Relaxed structures from a DFT study of these cases:
- W on In's site with added H near the interface of amorphous Al2O3 on bixbyite In2O3(001)
- W on In's site near the interface of amorphous Al2O3 on bixbyite In2O3(001)

They can include metastable forms and reference structures, such as a clean host or a free molecule. Learned potentials proposed many of the starting structures, and made any amorphous part.

A periodic cell (Al44In47O138W, net moment 1 μB), relaxed in r2SCAN:
230
Lattice="10.1571 0 0 0 10.1571 0 0 0 26.5713" pbc="T T T"
O 6.497 4.047 0.104
O 1.964 4.527 0.26
O 3.884 9.482 0.33
In 2.679 7.78 0.943
In 7.877 2.704 1.107
In 0.087 4.969 1.078
In 7.604 7.762 1.13
In 0.212 9.84 1.054
In 5.291 0.582 1.237
In 2.707 2.798 1.227
In 5.352 5.441 1.255
O 9.313 1.25 2.077
O 1.199 6.448 2.132
O 6.311 9.105 2.114
O 4.201 4.043 2.226
O 4.006 6.799 2.319
O 1.719 9.177 2.392
O 3.66 1.348 2.529
O 8.739 4.143 2.475
O 6.799 6.348 2.513
O 9.073 8.664 2.454
O 6.503 1.755 2.608
O 1.368 3.645 2.666
In 7.823 0.129 3.306
In 2.654 5.256 3.309
In 0.473 7.766 3.64
In 9.973 2.686 3.669
In 5.515 7.771 3.652
In 4.91 2.683 3.755
In 2.653 0.172 3.971
In 7.792 5.233 4.053
O 3.996 8.743 4.731
O 1.34 1.724 4.831
O 6.433 3.693 4.816
O 9.106 6.811 4.812
O 6.787 9.203 4.84
O 8.732 1.279 4.855
O 3.639 4.147 4.916
O 1.721 6.351 4.886
O 6.317 6.447 5.226
O 1.239 9.119 5.185
O 4.083 1.353 5.271
O 9.211 4.033 5.274
In 0.135 0.497 6.19
In 2.673 2.714 6.232
In 7.747 2.691 6.204
In 5.207 4.916 6.222
In 0.153 5.588 6.229
In 2.673 7.8 6.184
In 7.75 7.787 6.191
In 5.219 9.976 6.183
O 6.308 1.365 7.187
O 4.104 6.465 7.186
O 9.175 9.135 7.168
O 1.248 4.062 7.326
O 3.642 9.218 7.531
O 1.683 1.283 7.574
O 9.057 1.729 7.646
O 6.774 4.123 7.554
O 8.747 6.387 7.603
O 1.346 6.847 7.641
O 6.413 8.745 7.61
O 3.985 3.69 7.707
In 7.728 0.146 8.392
In 2.686 5.303 8.409
In 0.427 2.659 8.732
In 4.88 7.804 8.731
In 9.969 7.83 8.723
In 5.545 2.699 8.762
In 2.685 0.183 9.075
In 7.734 5.246 9.062
O 6.437 6.824 9.859
O 1.323 8.791 9.907
O 8.714 9.162 9.944
O 6.785 1.26 9.95
O 3.987 1.758 9.955
O 9.178 3.72 9.95
O 3.639 6.374 9.967
O 1.523 4.448 10.194
O 6.391 4.048 10.322
O 4.103 9.161 10.3
O 1.225 1.438 10.356
O 9.26 6.325 10.424
In 7.783 2.676 11.245
In 5.19 0.534 11.327
W 0.123 4.936 11.31
In 5.239 5.588 11.276
In 2.708 7.85 11.276
In 7.685 7.822 11.305
In 0.106 10.015 11.308
In 2.668 2.624 11.417
O 4.097 4.026 12.168
O 6.249 9.138 12.278
O 9.171 1.437 12.413
O 1.107 6.325 12.351
O 8.903 4.353 12.497
O 6.429 1.844 12.648
O 6.784 6.357 12.623
O 1.28 3.683 12.701
O 3.988 6.873 12.69
O 9.072 8.8 12.659
O 1.665 9.136 12.681
O 3.611 1.282 12.884
In 2.73 5.272 13.393
In 7.644 0.147 13.466
In 0.367 7.753 13.822
In 4.919 2.73 13.879
In 10.035 2.689 13.963
In 5.488 7.747 13.956
In 7.851 5.348 14.169
In 2.565 0.021 14.308
O 3.782 4.217 14.816
O 8.895 7.005 14.897
O 6.961 8.966 14.916
O 4.151 9.017 15.047
O 1.085 1.39 15.106
O 6.733 3.575 15.089
O 8.694 1.133 15.23
O 5.808 1.23 15.209
O 2.118 6.287 15.236
O 9.352 4.195 15.262
O 6.069 6.134 15.264
O 1.099 8.895 15.469
Al 7.251 1.998 15.801
Al 7.991 8.096 15.983
Al 4.786 0.126 16.112
Al 10.143 0.167 16.127
O 3.36 1.16 16.292
Al 6.036 4.736 16.279
Al 3.044 4.915 16.289
O 1.58 3.855 16.402
Al 0.04 4.771 16.704
Al 1.67 7.299 16.673
Al 1.93 2.081 16.751
O 9.134 9.068 16.956
O 4.632 4.082 17.119
O 0.108 6.496 17.194
O 7.484 4.867 17.39
O 7.062 7.587 17.371
O 0.638 1.075 17.552
O 7.294 2.057 17.56
O 2.845 6.112 17.63
O 5.591 9.881 17.596
O 1.466 8.493 18.034
O 9.762 3.92 18.295
Al 8.003 3.455 18.427
Al 7.603 6.308 18.415
Al 9.873 8.132 18.387
O 2.454 2.785 18.464
Al 4.177 3.192 18.566
Al 5.857 8.28 18.595
Al 6.515 0.801 18.727
O 4.142 7.982 18.976
Al 0.762 0.703 19.293
Al 1.093 3.594 19.347
O 5.014 1.803 19.376
Al 3.337 6.204 19.399
O 6.217 6.585 19.405
Al 2.608 8.715 19.361
O 8.913 6.944 19.459
O 6.822 9.396 19.615
O 9.749 9.531 19.627
O 6.93 3.91 19.718
O 4.284 4.559 19.659
O 2.465 0.27 19.763
O 7.723 1.446 20.028
O 0.307 2.199 20.17
O 1.868 4.898 20.227
O 2.108 7.328 20.307
Al 5.948 5.318 20.605
Al 8.24 9.831 20.673
Al 3.946 1.012 20.777
Al 6.503 2.566 20.918
O 4.297 6.261 21.216
Al 8.576 6.782 21.268
Al 3.712 4.24 21.429
O 3.114 2.481 21.505
Al 9.282 2.272 21.574
Al 1.666 6.166 21.645
O 5.553 1.222 21.73
O 7.318 5.674 21.735
O 5.462 3.941 21.788
O 7.908 8.37 21.804
O 3.748 9.498 21.764
O 9.178 0.542 22.017
O 10.058 6.114 22.006
O 7.774 2.952 22.099
Al 3.998 7.72 22.195
O 0.163 3.395 22.503
O 2.501 4.681 22.672
Al 1.842 2.862 22.814
O 1.501 0.978 22.927
O 2.407 7.357 22.86
Al 6.95 4.235 23.089
Al 2.942 10.156 23.195
Al 6.953 8.294 23.348
Al 0.017 0.081 23.4
Al 9.963 4.954 23.41
Al 5.744 1.188 23.478
O 5.229 7.747 23.485
O 0.115 8.575 23.941
O 6.915 10.025 23.974
O 4.118 0.927 24.11
O 6.176 2.736 24.155
O 8.438 4.666 24.171
O 6.131 5.397 24.158
O 7.959 7.368 24.431
Al 1.762 7.713 24.54
O 1.673 3.16 24.591
O 0.865 5.877 24.554
O 2.498 9.363 24.65
O 9.505 1.068 24.772
Al 4.84 6.364 24.886
Al 2.339 4.884 25.152
O 4.118 4.591 25.288
Al 7.491 5.788 25.27
Al 7.939 0.364 25.37
O 3.144 6.816 25.436
Al 9.455 7.773 25.388
Al 0.482 2.265 25.569
Al 5.281 3.281 25.568
Al 3.237 0.486 25.743
O 6.027 6.74 26.279
O 0.887 8.073 26.308
O 8.62 9.155 26.293
O 4.232 2.021 26.419
O 1.606 1.182 26.514
O 6.95 1.188 26.501
O 9.598 3.238 26.548
O 8.799 6.343 26.537

A periodic cell (Al44In47O138W, charge +2, net moment 1 μB), relaxed in r2SCAN:
230
Lattice="10.1571 0 0 0 10.1571 0 0 0 26.5713" pbc="T T T"
O 6.493 4.035 0.135
O 1.976 4.551 0.287
O 3.882 9.493 0.352
In 2.687 7.788 0.936
In 7.883 2.708 1.109
In 0.084 4.986 1.063
In 7.596 7.768 1.123
In 0.217 9.846 1.05
In 5.298 0.592 1.238
In 2.708 2.803 1.223
In 5.341 5.442 1.243
O 9.32 1.252 2.102
O 6.309 9.111 2.132
O 4.2 4.053 2.247
O 1.191 6.447 2.153
O 4.001 6.806 2.335
O 1.714 9.181 2.415
O 3.664 1.354 2.55
O 8.748 4.146 2.493
O 6.789 6.352 2.525
O 9.066 8.667 2.471
O 6.506 1.756 2.632
O 1.383 3.634 2.691
In 7.824 0.132 3.302
In 2.648 5.258 3.3
In 0.471 7.774 3.635
In 5.514 7.773 3.644
In 9.974 2.688 3.665
In 4.91 2.688 3.753
In 2.652 0.175 3.971
In 7.79 5.237 4.046
O 6.43 3.697 4.833
O 9.108 6.816 4.826
O 4.004 8.744 4.75
O 8.73 1.281 4.873
O 1.335 1.726 4.855
O 3.637 4.154 4.935
O 1.725 6.352 4.9
O 6.79 9.208 4.857
O 6.317 6.452 5.243
O 1.243 9.122 5.207
O 4.082 1.356 5.292
O 9.206 4.038 5.292
In 0.133 0.502 6.191
In 2.674 2.72 6.228
In 7.75 2.693 6.203
In 5.207 4.917 6.219
In 0.154 5.594 6.22
In 2.674 7.799 6.182
In 7.748 7.791 6.187
In 5.221 9.976 6.178
O 6.312 1.366 7.192
O 4.102 6.463 7.197
O 9.175 9.14 7.176
O 1.249 4.067 7.323
O 3.641 9.216 7.543
O 1.687 1.291 7.595
O 6.772 4.122 7.564
O 8.741 6.392 7.608
O 1.34 6.849 7.649
O 6.411 8.749 7.623
O 9.064 1.732 7.662
O 3.983 3.692 7.723
In 7.728 0.149 8.389
In 2.681 5.304 8.406
In 0.44 2.667 8.736
In 4.875 7.806 8.732
In 9.962 7.828 8.724
In 5.548 2.701 8.76
In 2.686 0.18 9.08
In 7.731 5.251 9.063
O 6.781 1.265 9.942
O 3.988 1.756 9.949
O 9.173 3.708 9.941
O 6.432 6.829 9.86
O 1.322 8.788 9.902
O 8.717 9.168 9.942
O 3.632 6.382 9.962
O 1.514 4.407 10.158
O 6.391 4.055 10.319
O 4.097 9.166 10.305
O 1.229 1.425 10.362
O 9.261 6.319 10.402
In 7.777 2.677 11.24
In 5.188 0.54 11.333
W 0.121 4.923 11.303
In 5.238 5.594 11.279
In 2.707 7.848 11.279
In 7.695 7.821 11.311
In 0.113 10.005 11.318
In 2.669 2.628 11.413
O 4.087 4.033 12.144
O 1.129 6.322 12.306
O 6.265 9.147 12.257
O 9.167 1.435 12.388
O 8.899 4.361 12.468
O 6.422 1.852 12.63
O 6.792 6.352 12.608
O 9.09 8.792 12.649
O 1.268 3.677 12.677
O 3.998 6.871 12.673
O 1.677 9.134 12.667
O 3.613 1.282 12.859
In 2.729 5.272 13.391
In 7.645 0.147 13.473
In 0.393 7.735 13.836
In 4.917 2.719 13.895
In 10.035 2.679 13.969
In 5.495 7.736 13.962
In 7.843 5.343 14.176
In 2.569 0.022 14.316
O 3.765 4.199 14.794
O 8.898 7.002 14.863
O 6.977 8.945 14.896
O 4.167 9.02 15.012
O 1.084 1.384 15.079
O 6.723 3.571 15.073
O 8.695 1.142 15.198
O 5.827 1.21 15.175
O 9.347 4.193 15.233
O 6.061 6.112 15.242
O 2.107 6.3 15.202
O 1.103 8.907 15.447
Al 7.253 1.998 15.796
Al 8.007 8.086 15.98
Al 4.798 0.119 16.098
Al 10.155 0.162 16.124
O 3.364 1.16 16.233
Al 6.049 4.732 16.293
Al 3.046 4.891 16.286
O 1.571 3.846 16.363
Al 1.941 2.083 16.747
Al 0.028 4.754 16.699
Al 1.668 7.269 16.686
O 9.14 9.069 16.941
O 4.63 4.072 17.1
O 0.097 6.481 17.163
O 7.501 4.854 17.381
O 7.071 7.569 17.355
O 0.654 1.071 17.538
O 7.291 2.057 17.545
O 2.839 6.094 17.612
O 5.6 9.877 17.578
O 1.464 8.48 18.021
O 9.771 3.905 18.284
O 2.46 2.798 18.439
Al 8.011 3.434 18.442
Al 7.618 6.298 18.416
Al 9.87 8.147 18.395
Al 4.187 3.198 18.57
Al 5.866 8.273 18.59
Al 6.511 0.801 18.724
O 4.143 7.973 18.945
Al 0.77 0.713 19.294
Al 1.103 3.599 19.349
Al 2.614 8.715 19.348
O 5.011 1.799 19.363
Al 3.342 6.205 19.397
O 6.229 6.588 19.398
O 8.925 6.948 19.454
O 6.828 9.398 19.604
O 9.751 9.545 19.616
O 2.473 0.271 19.749
O 6.934 3.922 19.715
O 4.293 4.566 19.654
O 7.725 1.461 20.007
O 0.317 2.208 20.171
O 1.881 4.902 20.226
O 2.116 7.333 20.3
Al 5.956 5.331 20.611
Al 8.243 9.844 20.67
Al 3.954 1.015 20.778
Al 6.517 2.577 20.922
O 4.307 6.271 21.211
Al 8.588 6.792 21.271
Al 3.722 4.245 21.43
O 3.122 2.485 21.505
Al 9.305 2.286 21.59
Al 1.677 6.175 21.643
O 5.565 1.232 21.727
O 7.326 5.687 21.742
O 5.473 3.951 21.79
O 7.917 8.381 21.802
O 3.757 9.507 21.768
O 9.187 0.552 22.014
O 10.071 6.124 22.011
O 7.79 2.963 22.099
Al 4.009 7.728 22.196
O 0.181 3.405 22.52
O 2.516 4.688 22.68
Al 1.86 2.872 22.828
O 1.51 0.989 22.945
O 2.419 7.363 22.862
Al 6.962 4.244 23.091
Al 2.951 0.007 23.201
Al 6.962 8.305 23.347
Al 0.023 0.09 23.401
Al 9.978 4.968 23.415
Al 5.75 1.197 23.477
O 5.238 7.748 23.492
O 0.128 8.585 23.955
O 6.92 10.033 23.98
O 4.125 0.939 24.119
O 6.189 2.74 24.164
O 8.453 4.678 24.177
O 6.139 5.397 24.176
O 7.967 7.385 24.441
Al 1.773 7.721 24.535
O 1.688 3.173 24.613
O 0.874 5.892 24.572
O 2.512 9.367 24.659
O 9.509 1.072 24.781
Al 4.851 6.381 24.888
Al 2.349 4.896 25.17
O 4.13 4.608 25.327
Al 7.509 5.805 25.262
Al 7.942 0.368 25.373
Al 9.467 7.785 25.393
O 3.152 6.83 25.452
Al 0.486 2.269 25.57
Al 5.29 3.287 25.572
Al 3.244 0.49 25.746
O 6.039 6.753 26.295
O 0.891 8.09 26.334
O 8.626 9.162 26.309
O 4.238 2.026 26.435
O 1.607 1.189 26.532
O 6.963 1.182 26.526
O 8.806 6.351 26.549
O 9.611 3.238 26.569

A periodic cell (Al44In47O138W, charge +1, net moment 2 μB), relaxed in r2SCAN:
230
Lattice="10.1571 0 0 0 10.1571 0 0 0 26.5713" pbc="T T T"
O 6.488 4.034 0.134
O 1.969 4.539 0.276
O 3.881 9.489 0.351
In 2.682 7.784 0.944
In 7.879 2.705 1.116
In 0.085 4.978 1.074
In 7.6 7.767 1.132
In 0.215 9.845 1.06
In 5.294 0.588 1.245
In 2.708 2.801 1.23
In 5.345 5.442 1.252
O 9.318 1.252 2.102
O 1.194 6.448 2.149
O 6.31 9.109 2.134
O 4.199 4.05 2.242
O 4.004 6.804 2.335
O 1.717 9.181 2.416
O 8.743 4.145 2.49
O 6.792 6.351 2.526
O 9.07 8.668 2.471
O 3.662 1.352 2.55
O 6.505 1.753 2.631
O 1.375 3.64 2.685
In 7.826 0.132 3.317
In 2.651 5.257 3.31
In 0.475 7.773 3.647
In 9.975 2.687 3.677
In 5.516 7.772 3.658
In 4.912 2.687 3.762
In 2.656 0.17 3.985
In 7.789 5.236 4.058
O 1.341 1.722 4.849
O 6.434 3.693 4.833
O 9.106 6.817 4.822
O 4.002 8.738 4.756
O 8.737 1.281 4.877
O 3.644 4.15 4.926
O 1.725 6.358 4.894
O 6.79 9.205 4.858
O 6.316 6.45 5.244
O 1.245 9.122 5.214
O 4.088 1.351 5.289
O 9.207 4.04 5.281
In 0.144 0.508 6.216
In 2.677 2.718 6.234
In 7.762 2.698 6.221
In 5.208 4.914 6.235
In 0.155 5.594 6.229
In 2.673 7.79 6.204
In 7.75 7.791 6.203
In 5.223 9.974 6.196
O 6.324 1.366 7.19
O 4.095 6.453 7.204
O 9.179 9.138 7.181
O 1.256 4.063 7.279
O 3.639 9.214 7.546
O 1.699 1.295 7.595
O 6.782 4.126 7.56
O 8.738 6.386 7.597
O 6.41 8.752 7.626
O 9.087 1.742 7.669
O 3.994 3.683 7.71
O 1.338 6.834 7.657
In 7.74 0.158 8.403
In 2.671 5.272 8.441
In 4.87 7.8 8.745
In 9.957 7.81 8.745
In 0.47 2.693 8.768
In 5.556 2.7 8.769
In 2.679 0.174 9.096
In 7.741 5.249 9.079
O 6.787 1.27 9.948
O 3.999 1.744 9.938
O 9.161 3.721 9.937
O 6.433 6.831 9.853
O 1.323 8.772 9.897
O 8.718 9.174 9.943
O 3.637 6.377 9.966
O 1.588 4.247 10.116
O 6.37 4.058 10.304
O 4.092 9.158 10.312
O 1.238 1.389 10.362
O 9.255 6.351 10.405
In 5.186 0.536 11.335
In 7.773 2.697 11.264
W 0.119 4.905 11.298
In 5.245 5.598 11.282
In 2.695 7.83 11.288
In 7.709 7.808 11.306
In 0.118 9.999 11.318
In 2.674 2.666 11.374
O 4.122 4.032 12.165
O 1.183 6.369 12.283
O 6.272 9.14 12.251
O 9.171 1.4 12.389
O 8.849 4.237 12.506
O 6.42 1.831 12.639
O 6.801 6.353 12.607
O 9.097 8.777 12.649
O 1.282 3.699 12.68
O 4.017 6.876 12.68
O 1.681 9.152 12.668
O 3.607 1.298 12.851
In 2.733 5.277 13.375
In 7.66 0.139 13.456
In 0.406 7.726 13.814
In 4.915 2.73 13.878
In 10.017 2.707 13.933
In 5.505 7.743 13.952
In 7.867 5.326 14.149
In 2.566 0.041 14.301
O 3.775 4.221 14.8
O 8.911 6.993 14.862
O 6.98 8.954 14.895
O 4.162 9.029 15.011
O 1.075 1.406 15.074
O 6.728 3.574 15.072
O 8.688 1.138 15.202
O 5.81 1.229 15.194
O 6.088 6.13 15.243
O 2.108 6.302 15.211
O 9.349 4.187 15.268
O 1.103 8.909 15.444
Al 7.251 2 15.791
Al 8.009 8.079 15.965
Al 4.787 0.128 16.098
Al 10.144 0.173 16.106
O 3.351 1.161 16.25
Al 6.048 4.739 16.272
Al 3.047 4.916 16.278
O 1.582 3.864 16.387
Al 1.929 2.092 16.733
Al 0.038 4.771 16.704
Al 1.67 7.299 16.668
O 9.14 9.069 16.933
O 4.635 4.086 17.103
O 0.104 6.5 17.179
O 7.491 4.866 17.384
O 7.072 7.586 17.356
O 0.643 1.08 17.532
O 7.297 2.061 17.549
O 2.848 6.117 17.614
O 5.59 9.886 17.582
O 1.467 8.498 18.021
O 9.769 3.924 18.295
O 2.459 2.792 18.448
Al 8.008 3.454 18.427
Al 7.61 6.31 18.409
Al 9.871 8.143 18.377
Al 4.184 3.203 18.559
Al 5.864 8.284 18.583
Al 6.515 0.808 18.72
O 4.145 7.986 18.961
Al 0.766 0.712 19.279
Al 1.102 3.597 19.346
Al 2.61 8.72 19.349
O 5.016 1.81 19.369
Al 3.353 6.217 19.389
O 6.223 6.592 19.398
O 8.918 6.951 19.453
O 4.293 4.57 19.65
O 6.827 9.403 19.602
O 9.75 9.543 19.612
O 6.936 3.919 19.716
O 2.469 0.274 19.754
O 7.725 1.456 20.021
O 0.313 2.204 20.166
O 1.883 4.893 20.238
O 2.113 7.331 20.296
Al 5.952 5.326 20.603
Al 8.244 9.841 20.664
Al 3.947 1.019 20.773
Al 6.507 2.575 20.916
O 4.302 6.271 21.211
Al 8.581 6.79 21.263
Al 3.709 4.249 21.422
O 3.115 2.486 21.506
Al 9.289 2.281 21.573
Al 1.673 6.174 21.638
O 5.555 1.231 21.729
O 7.321 5.685 21.739
O 5.463 3.951 21.787
O 7.913 8.379 21.801
O 3.752 9.507 21.769
O 9.184 0.549 22.014
O 10.066 6.124 22.006
O 7.778 2.959 22.1
Al 4.004 7.728 22.194
O 0.169 3.401 22.509
O 2.51 4.687 22.686
Al 1.849 2.87 22.821
O 1.506 0.987 22.944
O 2.413 7.363 22.86
Al 6.954 4.244 23.087
Al 2.948 0.007 23.201
Al 6.958 8.304 23.345
Al 0.018 0.09 23.4
Al 9.972 4.965 23.408
Al 5.747 1.197 23.477
O 5.234 7.749 23.49
O 0.124 8.585 23.955
O 6.917 10.032 23.98
O 4.123 0.936 24.121
O 6.182 2.741 24.165
O 8.447 4.678 24.173
O 6.136 5.399 24.172
O 7.964 7.385 24.44
Al 1.77 7.719 24.536
O 1.676 3.169 24.605
O 0.868 5.89 24.566
O 2.51 9.365 24.657
O 9.505 1.071 24.781
Al 4.846 6.375 24.889
Al 2.342 4.889 25.16
O 4.124 4.602 25.316
Al 7.505 5.805 25.261
Al 7.939 0.367 25.375
O 3.148 6.827 25.449
Al 9.464 7.784 25.394
Al 0.481 2.268 25.572
Al 5.284 3.284 25.575
Al 3.242 0.488 25.748
O 6.035 6.748 26.292
O 0.89 8.088 26.33
O 8.624 9.161 26.309
O 4.233 2.023 26.435
O 1.604 1.186 26.53
O 6.957 1.182 26.524
O 8.803 6.351 26.547
O 9.604 3.236 26.566

A periodic cell (Al44In47O138W, net moment 3 μB), relaxed in r2SCAN:
230
Lattice="10.1571 0 0 0 10.1571 0 0 0 26.5713" pbc="T T T"
O 6.495 4.043 0.115
O 1.966 4.528 0.263
O 3.885 9.484 0.338
In 2.681 7.782 0.948
In 7.879 2.705 1.114
In 0.089 4.971 1.082
In 7.606 7.765 1.136
In 0.215 9.844 1.062
In 5.294 0.584 1.245
In 2.71 2.799 1.233
In 5.353 5.443 1.257
O 9.317 1.253 2.089
O 1.2 6.45 2.139
O 6.313 9.107 2.126
O 4.204 4.045 2.231
O 4.009 6.803 2.326
O 1.722 9.18 2.404
O 3.664 1.349 2.541
O 8.742 4.145 2.481
O 6.799 6.35 2.521
O 9.076 8.668 2.462
O 6.506 1.754 2.619
O 1.372 3.646 2.675
In 7.827 0.132 3.319
In 2.657 5.258 3.315
In 0.478 7.771 3.65
In 9.977 2.687 3.679
In 5.518 7.772 3.663
In 4.916 2.686 3.764
In 2.659 0.169 3.986
In 7.792 5.234 4.061
O 4.001 8.738 4.75
O 1.345 1.721 4.838
O 6.438 3.691 4.829
O 9.107 6.817 4.816
O 8.74 1.28 4.871
O 3.649 4.149 4.918
O 1.727 6.359 4.888
O 6.79 9.204 4.852
O 6.318 6.449 5.238
O 1.245 9.121 5.205
O 4.092 1.35 5.281
O 9.21 4.038 5.272
In 0.147 0.506 6.216
In 2.679 2.717 6.234
In 7.764 2.697 6.223
In 5.211 4.914 6.238
In 0.158 5.592 6.229
In 2.674 7.791 6.206
In 7.753 7.79 6.205
In 5.224 9.975 6.2
O 6.324 1.367 7.192
O 4.098 6.454 7.204
O 9.181 9.135 7.182
O 1.26 4.062 7.27
O 3.642 9.216 7.544
O 1.701 1.292 7.589
O 6.785 4.127 7.56
O 8.741 6.382 7.593
O 6.412 8.752 7.625
O 9.088 1.741 7.665
O 3.998 3.683 7.707
O 1.342 6.834 7.656
In 7.742 0.159 8.405
In 2.672 5.27 8.441
In 4.873 7.8 8.745
In 9.961 7.809 8.746
In 0.47 2.695 8.764
In 5.557 2.701 8.771
In 2.68 0.175 9.095
In 7.748 5.247 9.08
O 4.001 1.747 9.945
O 9.161 3.72 9.944
O 6.435 6.829 9.856
O 1.325 8.773 9.903
O 8.717 9.175 9.947
O 6.791 1.271 9.955
O 3.638 6.375 9.972
O 1.592 4.248 10.116
O 6.374 4.057 10.311
O 4.095 9.156 10.316
O 1.24 1.39 10.363
O 9.257 6.356 10.404
In 5.189 0.535 11.333
In 7.78 2.699 11.27
W 0.123 4.91 11.297
In 5.247 5.598 11.281
In 2.692 7.831 11.29
In 7.709 7.808 11.302
In 0.116 10.003 11.313
In 2.671 2.667 11.372
O 4.124 4.032 12.172
O 1.179 6.379 12.309
O 6.268 9.137 12.26
O 9.174 1.397 12.399
O 8.852 4.224 12.533
O 6.425 1.83 12.649
O 6.801 6.357 12.614
O 1.291 3.699 12.692
O 4.015 6.877 12.688
O 9.089 8.779 12.655
O 1.678 9.159 12.675
O 3.609 1.3 12.862
In 2.73 5.276 13.374
In 7.663 0.138 13.452
In 0.397 7.734 13.81
In 4.916 2.736 13.871
In 10.015 2.715 13.931
In 5.504 7.748 13.948
In 7.875 5.327 14.148
In 2.565 0.045 14.297
O 3.784 4.23 14.807
O 8.911 6.995 14.879
O 6.974 8.964 14.903
O 4.157 9.03 15.024
O 1.075 1.41 15.086
O 6.731 3.577 15.078
O 8.688 1.133 15.215
O 5.803 1.239 15.209
O 2.117 6.298 15.227
O 9.348 4.186 15.291
O 6.092 6.14 15.252
O 1.103 8.906 15.455
Al 7.252 2.002 15.791
Al 8.003 8.085 15.966
Al 4.783 0.132 16.103
Al 10.141 0.176 16.108
O 3.35 1.163 16.274
Al 6.043 4.742 16.267
Al 3.048 4.928 16.279
O 1.588 3.87 16.406
Al 1.924 2.092 16.734
Al 0.045 4.779 16.71
Al 1.673 7.312 16.664
O 9.138 9.07 16.94
O 4.637 4.091 17.11
O 0.112 6.508 17.194
O 7.483 4.872 17.389
O 7.068 7.594 17.363
O 0.636 1.083 17.538
O 7.3 2.062 17.554
O 2.853 6.125 17.622
O 5.587 9.889 17.59
O 1.469 8.505 18.026
O 9.767 3.932 18.303
Al 8.006 3.463 18.421
Al 7.604 6.315 18.409
Al 9.874 8.137 18.375
O 2.457 2.787 18.459
Al 4.18 3.201 18.556
Al 5.861 8.289 18.585
Al 6.518 0.809 18.72
O 4.146 7.991 18.974
Al 0.765 0.709 19.279
Al 1.099 3.596 19.346
O 5.018 1.812 19.373
Al 3.352 6.216 19.391
O 6.218 6.592 19.401
Al 2.608 8.72 19.355
O 8.913 6.951 19.455
O 6.826 9.403 19.606
O 9.75 9.538 19.617
O 6.935 3.914 19.717
O 4.29 4.567 19.651
O 2.467 0.275 19.759
O 7.726 1.451 20.027
O 0.31 2.2 20.166
O 1.88 4.893 20.236
O 2.11 7.33 20.299
Al 5.95 5.321 20.6
Al 8.244 9.836 20.665
Al 3.946 1.018 20.772
Al 6.502 2.571 20.914
O 4.299 6.268 21.212
Al 8.578 6.787 21.262
Al 3.706 4.247 21.419
O 3.114 2.485 21.505
Al 9.281 2.276 21.567
Al 1.67 6.171 21.64
O 5.553 1.228 21.729
O 7.319 5.68 21.734
O 5.46 3.948 21.785
O 7.91 8.375 21.8
O 3.75 9.503 21.766
O 9.182 0.545 22.014
O 10.062 6.12 22.003
O 7.773 2.955 22.099
Al 4.001 7.726 22.194
O 0.164 3.398 22.501
O 2.506 4.685 22.679
Al 1.843 2.867 22.814
O 1.504 0.983 22.934
O 2.409 7.362 22.858
Al 6.951 4.241 23.086
Al 2.946 0.004 23.197
Al 6.956 8.3 23.346
Al 0.018 0.087 23.4
Al 9.967 4.96 23.407
Al 5.746 1.194 23.477
O 5.232 7.75 23.485
O 0.119 8.582 23.947
O 6.917 10.03 23.976
O 4.122 0.932 24.114
O 6.178 2.74 24.158
O 8.442 4.673 24.169
O 6.134 5.401 24.162
O 7.962 7.377 24.433
Al 1.766 7.716 24.539
O 1.672 3.164 24.593
O 0.867 5.883 24.556
O 2.506 9.364 24.652
O 9.505 1.071 24.775
Al 4.842 6.367 24.887
Al 2.34 4.886 25.153
O 4.121 4.594 25.296
Al 7.497 5.798 25.266
Al 7.94 0.367 25.373
O 3.146 6.819 25.439
Al 9.459 7.78 25.391
Al 0.483 2.267 25.572
Al 5.283 3.282 25.572
Al 3.241 0.488 25.746
O 6.031 6.743 26.283
O 0.89 8.08 26.315
O 8.623 9.159 26.3
O 4.234 2.022 26.426
O 1.607 1.185 26.519
O 6.953 1.188 26.51
O 8.802 6.348 26.54
O 9.6 3.238 26.555
